Relaxed surfaces of SiI2 (P63/m)

Miller indices refer to the conventional cell with roughly a = 16.4 Å, c = 4.1 Å. A slab's termination, or an adsorbate's site, needn't be the most stable one. Unless it was free, the lattice is the bulk crystal's, which may come from another functional.

A (10-10) slab (12 I and 6 Si atoms), relaxed in r2SCAN+rVV10 with the first 5 atoms held:
18
Lattice="4.0923 0 0 0 16.2474 0 0 0 26.7874" pbc="T T F"
I 1.023 6.299 11.711
I 1.023 2.281 12.184
I 3.069 11.783 12.77
I 1.023 15.208 14.334
I 3.069 2.639 15.931
I 1.023 12.595 7.144
I 3.069 5.841 7.737
I 3.069 1.816 8.221
Si 3.069 3.987 9.344
I 3.069 9.366 9.516
Si 1.023 12.677 9.594
Si 3.069 11.676 10.323
I 1.023 14.998 10.386
Si 1.023 4.131 10.576
Si 1.023 15.684 16.74
Si 3.069 0.572 17.241
I 1.023 13.6 18.03
I 3.069 1.015 19.648

A (11-20) slab (24 I and 12 Si atoms), relaxed in r2SCAN+rVV10 with the first 21 atoms held:
36
Lattice="4.0923 0 0 0 28.1413 0 0 0 31.9254" pbc="T T F"
I 1.023 8.791 11.604
I 3.069 4.807 12.06
I 1.023 1.059 12.418
Si 1.023 20.738 13.34
I 1.023 18.291 13.439
Si 1.023 7.653 13.773
Si 3.069 6.417 13.909
I 3.069 23.921 14.243
Si 3.069 21.474 14.342
I 3.069 13.011 15.264
I 1.023 9.264 15.622
I 3.069 5.279 16.078
I 3.069 20.678 16.662
I 3.069 16.727 16.863
Si 3.069 14.321 17.334
Si 1.023 13.821 18.472
I 1.023 11.414 18.942
I 1.023 7.464 19.144
I 1.023 22.862 19.728
I 3.069 18.877 20.184
I 1.023 15.13 20.542
I 3.069 27.085 7.142
I 3.069 2.655 8.746
Si 3.069 0.247 9.214
Si 1.023 27.891 10.35
I 1.023 25.486 10.797
I 1.023 21.543 11.023
I 1.023 4.214 21.536
Si 1.023 6.662 21.462
Si 1.023 21.727 21.896
Si 3.069 20.493 22.03
I 3.069 9.839 22.347
Si 3.069 7.395 22.462
I 1.023 23.315 23.758
I 3.069 19.334 24.189
I 3.069 6.583 24.771

A (11-21) slab (36 I and 18 Si atoms), relaxed in r2SCAN+rVV10:
54
Lattice="16.7548 0 0 -6.8781 15.2779 0 0 0 25.0195" pbc="T T F"
I 0.57 9.747 7.049
I 7.077 3.154 7.996
Si -1.647 9.233 7.97
Si 9.125 1.808 8.147
Si 6.158 9.038 8.201
I 7.943 7.356 8.281
I 11.172 5.032 8.458
I 8.841 11.728 8.526
I -2.106 12.95 8.708
I -1.713 6.928 8.82
I 4.05 8.08 9.026
I 1.711 14.868 9.069
I 4.935 12.519 9.224
I 12.651 1.419 9.532
Si 10.696 2.889 9.545
Si 6.76 10.905 9.514
Si -2.146 10.728 9.732
I -4.416 10.143 10.457
I 1.544 11.219 10.799
Si -0.708 10.731 11.626
I 8.084 4.718 11.713
Si 10.083 3.312 11.803
Si 7.117 10.566 11.839
I 8.896 8.892 12.032
I 12.158 6.601 12.221
I 9.873 13.291 12.291
I -1.047 14.532 12.451
I -0.834 8.477 12.568
I 5.002 9.717 12.728
I 9.594 1.129 12.799
I 5.979 14.117 12.988
Si 11.67 4.418 13.216
Si 7.757 12.442 13.18
I 13.668 3.013 13.307
Si -1.173 12.278 13.394
I -3.424 11.789 14.221
I 2.535 12.866 14.563
Si 0.266 12.281 15.287
Si 11.057 4.842 15.475
I 9.102 6.311 15.487
Si 8.115 12.104 15.505
I 9.939 10.49 15.796
I -3.592 8.141 15.951
I -5.93 14.928 15.994
I 6.711 0.803 16.2
I 0.226 10.058 16.311
I 6.033 11.28 16.493
I 10.58 2.699 16.561
I 13.81 0.375 16.738
Si 8.717 13.97 16.819
Si 12.628 5.923 16.872
I 14.675 4.577 17.023
Si -0.234 13.775 17.049
I -2.451 13.261 17.97
